Relaxed structures: Fm-3m LiF(100) on Fm-3m LiI(100)

5 cells of LiF(100) on 2 of LiI(100), with [031] along [001]; the film is strained by −4.8% and −4.8% in the plane and +3.9% along its normal. The learned potential PET-MAD placed the film on the substrate, for up to three pairs of terminations. DFT then relaxed up to 6 Å on each side of the interface, with the rest of the substrate held and the rest of the film rigid, and the same atoms of each slab alone.

The interface (45 F, 14 I and 59 Li atoms), relaxed in r2SCAN+rVV10:
118
Lattice="4.2215 4.2215 0 -4.2215 4.2215 0 0 0 51.2" pbc="T T F"
I -2.106 2.107 6.855
I -2.106 6.328 6.855
Li -4.216 4.223 7.12
Li 0.005 4.223 7.12
Li -2.097 2.118 9.783
Li -2.097 6.339 9.783
I -4.218 4.219 9.915
I 0.003 4.219 9.915
Li 0 0 12.833
I -2.111 2.111 12.833
I 2.111 2.111 12.833
Li 0 4.221 12.833
I 0 0 15.818
Li -2.111 2.111 15.818
Li 2.111 2.111 15.818
I 0 4.221 15.818
Li 0 0 18.803
I -2.111 2.111 18.803
I 2.111 2.111 18.803
Li 0 4.221 18.803
I 0 8.437 21.704
I 0.002 4.216 21.784
Li -2.114 6.326 21.774
Li 2.107 6.326 21.774
Li -0.004 8.437 24.415
I -2.106 6.314 24.775
I 2.109 6.32 24.775
Li 0.008 4.187 25.296
F 0.009 4.171 27.202
Li 0.876 2.458 27.765
Li -1.698 3.297 27.765
Li 1.716 5.032 27.792
Li -0.858 5.872 27.783
F -0.805 1.647 27.92
F 2.527 3.35 27.929
F -2.51 4.98 27.921
F 0.824 6.684 27.929
Li 0.009 8.386 28.013
Li -0.842 1.64 29.914
F 0.843 2.497 29.937
F -1.658 3.331 29.936
Li 2.534 3.312 29.909
Li -2.517 5.016 29.904
F 1.676 4.999 29.932
F -0.825 5.831 29.935
Li 0.861 6.69 29.909
F 0.009 8.387 29.972
Li 0.008 4.163 30.12
F -0.835 1.636 32.011
Li 0.857 2.463 32.014
Li -1.693 3.317 32.015
F 2.537 3.321 32.011
F 0.009 4.164 32.031
F -2.52 5.008 32.012
Li 1.709 5.012 32.02
Li -0.841 5.865 32.016
F 0.852 6.692 32.011
Li 0.009 8.386 31.994
Li -0.836 1.631 34.075
F 0.853 2.475 34.075
F -1.68 3.319 34.075
Li 2.541 3.319 34.075
Li 0.008 4.164 34.075
Li -2.525 5.008 34.075
F 1.697 5.008 34.075
F -0.836 5.852 34.075
Li 0.853 6.697 34.075
F 0.008 8.385 34.075
F -0.836 1.631 36.135
Li 0.853 2.475 36.135
Li -1.68 3.319 36.135
F 2.541 3.319 36.135
F 0.008 4.164 36.135
F -2.525 5.008 36.135
Li 1.697 5.008 36.135
Li -0.836 5.852 36.135
F 0.853 6.697 36.135
Li 0.008 8.385 36.135
Li -0.836 1.631 38.194
F 0.853 2.475 38.194
F -1.68 3.319 38.194
Li 2.541 3.319 38.194
Li 0.008 4.164 38.194
Li -2.525 5.008 38.194
F 1.697 5.008 38.194
F -0.836 5.852 38.194
Li 0.853 6.697 38.194
F 0.008 8.385 38.194
F -0.836 1.631 40.254
Li 0.853 2.475 40.254
Li -1.68 3.319 40.254
F 2.541 3.319 40.254
F 0.008 4.164 40.254
F -2.525 5.008 40.254
Li 1.697 5.008 40.254
Li -0.836 5.852 40.254
F 0.853 6.697 40.254
Li 0.008 8.385 40.254
Li -0.834 1.63 42.324
F 0.855 2.475 42.323
F -1.677 3.32 42.323
Li 2.543 3.319 42.324
Li 0.01 4.163 42.324
Li -2.523 5.008 42.324
F 1.7 5.008 42.323
F -0.833 5.853 42.323
Li 0.855 6.696 42.324
F 0.011 8.385 42.323
Li 0.855 2.473 44.331
Li -1.678 3.318 44.331
Li 1.7 5.006 44.331
Li -0.833 5.851 44.331
Li 0.011 8.383 44.331
F -0.832 1.631 44.414
F 2.545 3.32 44.414
F 0.012 4.164 44.414
F -2.521 5.008 44.414
F 0.857 6.697 44.414

The strained slab of Fm-3m LiF(100) alone (45 F and 45 Li atoms), relaxed in r2SCAN+rVV10:
90
Lattice="4.2215 4.2215 0 -4.2215 4.2215 0 0 0 30.24" pbc="T T F"
F -0.834 1.627 6.859
Li 0.854 2.47 6.917
Li -1.679 3.315 6.917
F 2.543 3.316 6.859
F 0.01 4.16 6.859
F -2.523 5.004 6.859
Li 1.698 5.003 6.917
Li -0.834 5.848 6.917
F 0.854 6.693 6.859
Li 0.01 8.381 6.917
Li -0.835 1.627 8.928
F 0.854 2.471 8.941
F -1.679 3.316 8.941
Li 2.542 3.315 8.928
Li 0.009 4.16 8.928
Li -2.524 5.004 8.928
F 1.698 5.004 8.941
F -0.835 5.849 8.941
Li 0.853 6.693 8.928
F 0.01 8.382 8.941
F -0.836 1.627 11
Li 0.852 2.471 11
Li -1.681 3.316 11
F 2.541 3.316 11
F 0.008 4.16 11
F -2.525 5.005 11
Li 1.696 5.004 11
Li -0.837 5.849 11
F 0.853 6.693 11
Li 0.008 8.382 11
Li -0.837 1.628 13.06
F 0.852 2.472 13.06
F -1.681 3.317 13.06
Li 2.54 3.317 13.06
Li 0.007 4.161 13.06
Li -2.526 5.005 13.06
F 1.696 5.005 13.06
F -0.837 5.849 13.06
Li 0.852 6.694 13.06
F 0.007 8.382 13.06
F -0.837 1.628 15.119
Li 0.852 2.472 15.119
Li -1.681 3.317 15.119
F 2.54 3.317 15.119
F 0.007 4.161 15.119
F -2.526 5.005 15.119
Li 1.696 5.005 15.119
Li -0.837 5.849 15.119
F 0.852 6.694 15.119
Li 0.007 8.382 15.119
Li -0.837 1.628 17.179
F 0.852 2.472 17.179
F -1.681 3.317 17.179
Li 2.54 3.317 17.179
Li 0.007 4.161 17.179
Li -2.526 5.005 17.179
F 1.696 5.005 17.179
F -0.837 5.849 17.179
Li 0.852 6.694 17.179
F 0.007 8.382 17.179
F -0.837 1.628 19.239
Li 0.852 2.472 19.239
Li -1.681 3.317 19.239
F 2.54 3.317 19.239
F 0.007 4.161 19.239
F -2.526 5.005 19.239
Li 1.696 5.005 19.239
Li -0.837 5.849 19.239
F 0.852 6.694 19.239
Li 0.007 8.382 19.239
Li -0.835 1.628 21.309
F 0.854 2.473 21.308
F -1.679 3.317 21.308
Li 2.542 3.316 21.309
Li 0.009 4.16 21.309
Li -2.524 5.005 21.309
F 1.699 5.005 21.308
F -0.834 5.85 21.308
Li 0.853 6.693 21.309
F 0.01 8.383 21.308
Li 0.854 2.47 23.315
Li -1.679 3.315 23.315
Li 1.698 5.003 23.315
Li -0.834 5.848 23.315
Li 0.01 8.381 23.315
F -0.833 1.629 23.399
F 2.544 3.317 23.399
F 0.011 4.161 23.399
F -2.522 5.006 23.399
F 0.855 6.694 23.399
